Relaxed surfaces of Bi2Ti2O7 (P31)

Miller indices refer to the conventional cell with roughly a = 7.4 Å, c = 18.0 Å. A slab's termination, or an adsorbate's site, needn't be the most stable one. Unless it was free, the lattice is the bulk crystal's, which may come from another functional.

A (01-13) slab (36 Bi, 126 O and 36 Ti atoms), relaxed in r2SCAN with the first 73 atoms held:
198
Lattice="7.4048 0 0 -3.7024 26.3816 0 0 0 27.939" pbc="T T F"
O 4.896 2.583 11.647
Ti 4.916 16.409 11.644
O 2.585 20.267 11.738
O 1.215 3.98 11.801
O 1.312 7.408 11.82
O 3.613 15.023 11.813
O -0.242 20.287 11.761
Bi 3.327 8.311 12.011
O -0.989 15.167 11.953
O 4.805 6.516 12.087
Bi -0.364 8.84 12.286
O 5.003 9.939 12.25
Ti 1.336 21.689 12.3
Bi -2.358 22 12.442
O 1.151 10.353 12.637
O 2.667 1.705 12.774
Bi 4.588 0.704 12.904
O -0.176 1.832 12.893
O -0.25 22.786 12.944
O 2.698 22.791 12.868
O 5.014 12.844 13.028
Ti -0.634 13.579 12.995
Ti 1.239 0.401 13.126
Ti 3.02 13.721 13.074
O 1.305 14.378 13.226
O 3.371 4.4 13.277
O 6.335 4.356 13.314
O 1.163 17.752 13.275
Bi 3.181 18.752 13.336
O 3.589 25.353 13.259
O -1.019 25.507 13.371
Bi 1.474 5.528 13.489
O 4.854 16.88 13.528
O -2.532 20.288 13.709
Ti 5.012 5.638 13.796
Bi -0.435 19.19 13.752
O 1.155 20.656 14.053
Bi 4.623 11.009 14.328
O 2.724 12.085 14.262
O -2.468 23.129 14.348
O 3.401 6.853 14.416
O -0.089 12.214 14.376
Ti -0.542 24.014 14.438
O 6.22 6.883 14.455
Ti 3.027 24.027 14.548
O 1.246 24.549 14.527
Ti 1.251 10.727 14.564
O -0.132 9.373 14.736
O 3.626 14.642 14.711
O -0.903 14.753 14.74
O 4.93 1.822 14.83
Bi 6.919 2.765 14.843
O 2.677 9.498 14.88
O 1.115 0.817 14.986
Bi 0.883 16.021 15.083
Ti 4.926 16.08 15.245
O 1.231 4.344 15.251
Bi 3.239 3.134 15.405
O 4.784 4.673 15.552
O 2.71 22.373 15.657
Bi -2.863 21.196 15.85
O -0.116 22.515 15.798
Ti 3.049 7.916 15.879
Ti -0.681 7.972 15.888
O -0.965 17.135 15.893
O 3.641 17.251 15.932
O 1.194 7.259 16.036
Ti 1.213 21.085 16.032
O -1.117 24.944 16.126
O 3.461 24.964 16.149
O 4.917 8.657 16.189
O -0.089 19.7 16.201
O 2.713 19.843 16.341
O -1.798 15.92 7.063
O 2.734 10.28 7.319
O 1.022 1.918 7.754
O 2.939 15.968 8.02
Bi 1.356 17.445 7.975
O 2.378 23.236 8.032
O 5.129 1.968 8.08
Bi 6.889 3.389 8.232
O 1.38 4.756 8.213
Bi 1.352 26.302 8.23
Bi 3.188 3.624 8.335
O 4.743 5.49 8.292
Ti 4.775 17.024 8.258
Bi -1.135 14.429 8.409
O 3.438 18.415 8.424
Bi 4.177 22.225 8.36
O 1.189 8.306 8.476
Ti 3.096 9.272 8.535
O 5.12 9.406 8.488
O -1.246 18.189 8.636
O -0.299 23.478 8.603
O -1.139 26.131 8.833
O -0.037 20.691 8.897
Ti 1.008 22.258 8.926
Ti -0.619 8.908 8.964
O 4.431 13.243 9.03
O 3.407 26.071 8.996
O 0.448 15.795 9.123
O 2.654 20.926 9.092
Ti 1.199 0.915 9.26
O 1.278 12.534 9.295
Bi 2.727 14.368 9.535
Bi 1.326 6.448 9.695
O 5.031 15.876 9.702
O -0.992 7.415 9.879
O 3.455 7.448 9.932
O 1.243 18.401 9.92
O 2.535 2.267 10.018
Ti 4.903 6.006 9.954
Ti -0.717 19.424 9.996
Ti 3.189 19.42 10.041
O -0.15 2.301 10.072
O -2.869 23.331 10.1
O 2.86 10.248 10.201
O -2.49 20.068 10.174
O 3.474 4.663 10.334
O -0.122 10.057 10.308
Bi -0.764 24.643 10.322
O 6.296 4.728 10.399
O 1.069 25.951 10.37
Ti 1.228 11.537 10.732
Bi 4.625 11.561 10.667
O 1.181 22.665 10.691
Bi 3.124 24.91 10.869
O -2.588 26.342 11.203
Bi 0.736 16.561 11.292
O -1.023 17.733 11.344
O 3.628 17.855 11.38
Ti 2.979 3.263 11.525
Ti 6.703 3.309 11.511
O 2.795 12.483 11.546
O -0.089 12.559 11.602
O 4.929 12.132 16.279
Bi -0.423 12.96 16.419
O 1.145 11.283 16.472
Bi 3.22 13.429 16.503
Ti -2.345 26.166 16.523
Bi 1.589 26.12 16.614
O 4.852 14.929 16.991
O 1.148 14.836 17.06
O 2.735 1.047 17.223
O 6.912 1.079 17.231
O 6.348 6.377 17.157
Bi 0.925 5.488 17.356
O 3.45 6.534 17.364
Ti 3.068 18.238 17.428
O 1.285 17.601 17.481
Ti -0.602 18.448 17.509
Ti 4.946 5.148 17.592
O 3.499 3.624 17.686
O 2.715 9.144 17.665
O -2.41 19.116 17.691
O -0.204 9.043 17.773
O 6.339 3.786 17.882
Bi 4.767 10.063 17.923
O 1.3 21.767 17.859
Bi -0.433 23.156 18.057
Ti 1.305 10.289 18.183
O -2.428 22.055 18.305
O -2.558 25.46 18.355
Ti 2.948 2.139 18.612
Ti 6.815 2.223 18.645
O -0.32 11.732 18.636
O -0.997 16.802 18.614
O 1.308 25.203 18.633
O 2.856 11.62 18.669
Ti 4.911 15.549 18.684
O 3.674 16.856 18.674
Bi 0.96 15.865 18.879
O 1.195 2.614 18.976
O -0.042 19.482 18.991
O 2.721 19.419 19.051
Bi 3.356 23.427 19.073
O 4.863 1.786 19.195
O 1.095 6.633 19.184
O 3.554 14.273 19.294
O 4.756 5.517 19.36
O 4.941 8.628 19.447
O -0.899 14.39 19.412
Ti 1.203 20.808 19.446
Bi 3.363 7.139 19.464
Bi -2.801 20.196 19.59
Bi -0.243 8.147 19.819
O 1.173 9.732 19.931
O 0.062 22.068 20.02
Ti -2.613 26.103 20.016
O 7.019 0.816 20.147
Ti -0.562 12.726 20.073
Ti 3.158 12.698 20.069
O 2.736 0.595 20.157
O 2.915 21.668 20.191
Bi 4.885 0.041 20.375
O 4.989 12.33 20.596
O 1.302 12.887 20.641
O -3.142 24.524 20.725
